Relaxed structures: CoAlGe

Biaxial strain was applied to CoAlGe in the (110) plane. Positive strain is tensile. Indices refer to the conventional cell of the ordered crystal (P4/nmm). The atoms and the rest of the lattice relaxed, so that the only stress is the imposed one.

CoAlGe (P4/nmm), spin-polarized, relaxed in OFR2 (VASP):
{"group": "P4/nmm", "origin": 2, "cell": {"a": 3.898, "c": 5.484}, "sites": [["Al", "2c", 0.25, 0.25, 0.7253], ["Co", "2a", 0.25, 0.75, 0], ["Ge", "2c", 0.25, 0.25, 0.2658]]}

CoAlGe (P4/nmm), -1% biaxial strain in the (110) plane, spin-polarized, relaxed in r2SCAN (our DFT code):
{"group": "Cmme", "cell": {"a": 5.493, "b": 5.589, "c": 5.426}, "sites": [["Al", "4g", 0, 0.25, 0.273], ["Co", "4a", 0.25, 0, 0], ["Ge", "4g", 0, 0.25, 0.7347]]}

CoAlGe (P4/nmm), -1% biaxial strain in the (110) plane, spin-polarized, relaxed in PBEsol (our DFT code):
{"group": "Cmme", "cell": {"a": 5.435, "b": 5.537, "c": 5.456}, "sites": [["Al", "4g", 0, 0.25, 0.2765], ["Co", "4a", 0.25, 0, 0], ["Ge", "4g", 0, 0.25, 0.7329]]}

CoAlGe (P4/nmm), -1% biaxial strain in the (110) plane, spin-polarized, relaxed in r2SCAN+rVV10 (our DFT code):
{"group": "Cmme", "cell": {"a": 5.475, "b": 5.57, "c": 5.419}, "sites": [["Al", "4g", 0, 0.25, 0.2737], ["Co", "4a", 0.25, 0, 0], ["Ge", "4g", 0, 0.25, 0.7345]]}

CoAlGe (P4/nmm), -1% biaxial strain in the (110) plane, spin-polarized, relaxed in OFR2 (VASP):
{"group": "Cmme", "cell": {"a": 5.457, "b": 5.553, "c": 5.423}, "sites": [["Al", "4g", 0, 0.25, 0.2743], ["Co", "4a", 0.25, 0, 0], ["Ge", "4g", 0, 0.25, 0.7331]]}

CoAlGe (P4/nmm), -1% biaxial strain in the (110) plane, spin-polarized, relaxed in HSE06 (our DFT code):
{"group": "Cmme", "cell": {"a": 5.535, "b": 5.63, "c": 5.383}, "sites": [["Al", "4g", 0, 0.25, 0.2707], ["Co", "4a", 0.25, 0, 0], ["Ge", "4g", 0, 0.25, 0.7373]]}

CoAlGe (P4/nmm), +1% biaxial strain in the (110) plane, spin-polarized, relaxed in r2SCAN (our DFT code):
{"group": "Cmme", "cell": {"a": 5.513, "b": 5.604, "c": 5.535}, "sites": [["Al", "4g", 0, 0.25, 0.727], ["Co", "4a", 0.25, 0, 0], ["Ge", "4g", 0, 0.25, 0.2643]]}

CoAlGe (P4/nmm), +1% biaxial strain in the (110) plane, spin-polarized, relaxed in PBEsol (our DFT code):
{"group": "Cmme", "cell": {"a": 5.448, "b": 5.545, "c": 5.567}, "sites": [["Al", "4g", 0, 0.25, 0.7231], ["Co", "4a", 0.25, 0, 0], ["Ge", "4g", 0, 0.25, 0.2663]]}

CoAlGe (P4/nmm), +1% biaxial strain in the (110) plane, spin-polarized, relaxed in r2SCAN+rVV10 (our DFT code):
{"group": "Cmme", "cell": {"a": 5.494, "b": 5.585, "c": 5.528}, "sites": [["Al", "4g", 0, 0.25, 0.7262], ["Co", "4a", 0.25, 0, 0], ["Ge", "4g", 0, 0.25, 0.2645]]}

CoAlGe (P4/nmm), +1% biaxial strain in the (110) plane, spin-polarized, relaxed in HSE06 (our DFT code):
{"group": "Cmme", "cell": {"a": 5.555, "b": 5.646, "c": 5.491}, "sites": [["Al", "4g", 0, 0.25, 0.729], ["Co", "4a", 0.25, 0, 0], ["Ge", "4g", 0, 0.25, 0.262]]}

CoAlGe (P4/nmm), +2% biaxial strain in the (110) plane, spin-polarized, relaxed in r2SCAN (our DFT code):
{"group": "Cmme", "cell": {"a": 5.479, "b": 5.66, "c": 5.59}, "sites": [["Al", "4g", 0, 0.25, 0.7272], ["Co", "4a", 0.25, 0, 0], ["Ge", "4g", 0, 0.25, 0.2637]]}

CoAlGe (P4/nmm), +2% biaxial strain in the (110) plane, spin-polarized, relaxed in PBEsol (our DFT code):
{"group": "Cmme", "cell": {"a": 5.414, "b": 5.6, "c": 5.622}, "sites": [["Al", "4g", 0, 0.25, 0.7232], ["Co", "4a", 0.25, 0, 0], ["Ge", "4g", 0, 0.25, 0.2656]]}

CoAlGe (P4/nmm), +2% biaxial strain in the (110) plane, spin-polarized, relaxed in r2SCAN+rVV10 (our DFT code):
{"group": "Cmme", "cell": {"a": 5.461, "b": 5.641, "c": 5.583}, "sites": [["Al", "4g", 0, 0.25, 0.7264], ["Co", "4a", 0.25, 0, 0], ["Ge", "4g", 0, 0.25, 0.2639]]}

CoAlGe (P4/nmm), +2% biaxial strain in the (110) plane, spin-polarized, relaxed in HSE06 (our DFT code):
{"group": "Cmme", "cell": {"a": 5.524, "b": 5.702, "c": 5.546}, "sites": [["Al", "4g", 0, 0.25, 0.7291], ["Co", "4a", 0.25, 0, 0], ["Ge", "4g", 0, 0.25, 0.2615]]}

CoAlGe (P4/nmm), +2% biaxial strain in the (110) plane, other dimensions held, spin-polarized, relaxed in r2SCAN (our DFT code):
{"group": "Cmme", "cell": {"a": 5.549, "b": 5.66, "c": 5.59}, "sites": [["Al", "4g", 0, 0.25, 0.7283], ["Co", "4a", 0.25, 0, 0], ["Ge", "4g", 0, 0.25, 0.263]]}

CoAlGe (P4/nmm), +2% biaxial strain in the (110) plane, other dimensions held, spin-polarized, relaxed in PBEsol (our DFT code):
{"group": "Cmme", "cell": {"a": 5.49, "b": 5.6, "c": 5.622}, "sites": [["Al", "4g", 0, 0.25, 0.7243], ["Co", "4a", 0.25, 0, 0], ["Ge", "4g", 0, 0.25, 0.2646]]}

CoAlGe (P4/nmm), +2% biaxial strain in the (110) plane, other dimensions held, spin-polarized, relaxed in r2SCAN+rVV10 (our DFT code):
{"group": "Cmme", "cell": {"a": 5.53, "b": 5.641, "c": 5.583}, "sites": [["Al", "4g", 0, 0.25, 0.7275], ["Co", "4a", 0.25, 0, 0], ["Ge", "4g", 0, 0.25, 0.2632]]}

CoAlGe (P4/nmm), +2% biaxial strain in the (110) plane, other dimensions held, spin-polarized, relaxed in OFR2 (VASP):
{"group": "Cmme", "cell": {"a": 5.512, "b": 5.622, "c": 5.587}, "sites": [["Al", "4g", 0, 0.25, 0.7266], ["Co", "4a", 0.25, 0, 0], ["Ge", "4g", 0, 0.25, 0.2641]]}

CoAlGe (P4/nmm), +2% biaxial strain in the (110) plane, other dimensions held, spin-polarized, relaxed in HSE06 (our DFT code):
{"group": "Cmme", "cell": {"a": 5.59, "b": 5.702, "c": 5.546}, "sites": [["Al", "4g", 0, 0.25, 0.73], ["Co", "4a", 0.25, 0, 0], ["Ge", "4g", 0, 0.25, 0.261]]}
